Relaxed crystal structures

PbLaSbO6 (P312), relaxed in r2SCAN:
{"group": "P312", "cell": {"a": 5.47, "c": 5.18}, "sites": [["Pb", "1a", 0, 0, 0], ["La", "1d", "1/3", "2/3", 0.5], ["Sb", "1e", "2/3", "1/3", 0], ["O", "6l", 0.3575, 0.0413, 0.2185]]}

AcTaO4 (Cmc21), no spin, relaxed in r2SCAN:
{"group": "Cmc2_1", "cell": {"a": 4.005, "b": 14.688, "c": 5.807}, "sites": [["Ac", "4a", 0, 0.1624, 0], ["Ta", "4a", 0, 0.4143, 0.0417], ["O", "4a", 0, 0.0815, 0.5674], ["O", "4a", 0, 0.3031, 0.2409], ["O", "4a", 0, 0.3376, 0.7813], ["O", "4a", 0, 0.4698, 0.3787]]}

LaTiNbO6 (Pna21), relaxed in r2SCAN:
{"group": "Pna2_1", "cell": {"a": 10.982, "b": 5.452, "c": 7.573}, "sites": [["La", "4a", 0.4593, 0.0421, 0.25], ["Ti", "4a", 0.3591, 0.5334, 0.5125], ["Nb", "4a", 0.3525, 0.5346, 0.999], ["O", "4a", 0.2909, 0.8661, 0.4437], ["O", "4a", 0.2881, 0.8716, 0.051], ["O", "4a", 0.5265, 0.7265, 0.4634], ["O", "4a", 0.5275, 0.7284, 0.0343], ["O", "4a", 0.6244, 0.352, 0.2462], ["O", "4a", 0.3557, 0.4598, 0.2481]]}

LaTiNbO6 (P212121), relaxed in r2SCAN:
{"group": "P2_12_12_1", "cell": {"a": 5.459, "b": 7.564, "c": 10.999}, "sites": [["La", "4a", 0.0423, 0.005, 0.2921], ["Ti", "4a", 0.0346, 0.2377, 0.6008], ["Nb", "4a", 0.0325, 0.7517, 0.61], ["O", "4a", 0.038, 0.0003, 0.8937], ["O", "4a", 0.1255, 0.3045, 0.0411], ["O", "4a", 0.1362, 0.6971, 0.0369], ["O", "4a", 0.1495, 0.0008, 0.6255], ["O", "4a", 0.2234, 0.7141, 0.7771], ["O", "4a", 0.2342, 0.2849, 0.7784]]}

LaTiNbO6 (Pc), relaxed in r2SCAN:
{"group": "Pc", "cell": {"a": 7.653, "b": 5.435, "c": 10.971, "beta": 89.68}, "sites": [["La", "2a", 0.25, 0.7869, 0.4593], ["La", "2a", 0.7503, 0.7068, 0.5413], ["Ti", "2a", 0.5268, 0.2876, 0.3635], ["Ti", "2a", 0.0132, 0.2742, 0.3628], ["Nb", "2a", 0.4854, 0.206, 0.6489], ["Nb", "2a", -0.0051, 0.2103, 0.6511], ["O", "2a", 0.4445, 0.6133, 0.291], ["O", "2a", 0.0524, 0.6186, 0.2931], ["O", "2a", 0.9451, 0.8795, 0.714], ["O", "2a", 0.5555, 0.8825, 0.7141], ["O", "2a", 0.4656, 0.4736, 0.5279], ["O", "2a", 0.0344, 0.4717, 0.5284], ["O", "2a", 0.9651, 0.0168, 0.4773], ["O", "2a", 0.5344, 0.0181, 0.4765], ["O", "2a", 0.2487, 0.0971, 0.6283], ["O", "2a", 0.7464, 0.3948, 0.3795], ["O", "2a", 0.2428, 0.2026, 0.3596], ["O", "2a", 0.7489, 0.2933, 0.6484]]}

LaTiVO6 (Pna21), relaxed in r2SCAN:
{"group": "Pna2_1", "cell": {"a": 10.581, "b": 5.343, "c": 7.652}, "sites": [["La", "4a", 0.4595, 0.0354, 0.25], ["Ti", "4a", 0.3606, 0.538, 0.5289], ["V", "4a", 0.3523, 0.533, 0.0148], ["O", "4a", 0.2812, 0.8729, 0.4481], ["O", "4a", 0.2924, 0.8568, 0.0408], ["O", "4a", 0.5264, 0.716, 0.465], ["O", "4a", 0.5289, 0.7348, 0.031], ["O", "4a", 0.6266, 0.3557, 0.2469], ["O", "4a", 0.3535, 0.47, 0.232]]}

LaTiNbO6 (Pna21), relaxed in LDA:
{"group": "Pna2_1", "cell": {"a": 10.851, "b": 5.37, "c": 7.464}, "sites": [["La", "4a", 0.4583, 0.0429, 0.25], ["Ti", "4a", 0.3592, 0.5342, 0.506], ["Nb", "4a", 0.3534, 0.5393, 0.9944], ["O", "4a", 0.2919, 0.8674, 0.4434], ["O", "4a", 0.2879, 0.8739, 0.0559], ["O", "4a", 0.5264, 0.728, 0.4636], ["O", "4a", 0.5264, 0.7288, 0.0362], ["O", "4a", 0.6241, 0.3473, 0.2478], ["O", "4a", 0.3557, 0.4582, 0.2516]]}

LaTiNbO6 (Cc), relaxed in r2SCAN:
{"group": "Cc", "cell": {"a": 11.26, "b": 8.873, "c": 5.274, "beta": 115.5}, "sites": [["La", "4a", 0, 0.1934, 0.75], ["Ti", "4a", 0.2683, 0.0672, 0.5498], ["Nb", "4a", 0.2373, 0.4041, 0.4518], ["O", "4a", 0.1422, 0.2531, 0.5281], ["O", "4a", 0.3582, 0.2401, 0.4798], ["O", "4a", 0.1475, 0.0459, 0.1475], ["O", "4a", 0.3643, 0.4634, 0.8463], ["O", "4a", 0.1437, 0.4201, 0.042], ["O", "4a", 0.3597, 0.0824, 0.9608]]}

LaTiNbO6 (P21/c), relaxed in r2SCAN:
{"group": "P2_1/n", "cell": {"a": 5.448, "b": 10.98, "c": 7.591, "beta": 90}, "sites": [["La", "4e", 0.0417, 0.4593, 0.2515], ["Ti", "4e", 0.535, 0.3618, 0.5168], ["Nb", "4e", 0.5357, 0.3506, 1.0031], ["O", "4e", 0.867, 0.2918, 0.445], ["O", "4e", 0.8701, 0.287, 0.0527], ["O", "4e", 0.726, 0.5261, 0.465], ["O", "4e", 0.7287, 0.5268, 0.0355], ["O", "4e", 0.3524, 0.6241, 0.252], ["O", "4e", 0.4582, 0.3555, 0.2486]]}
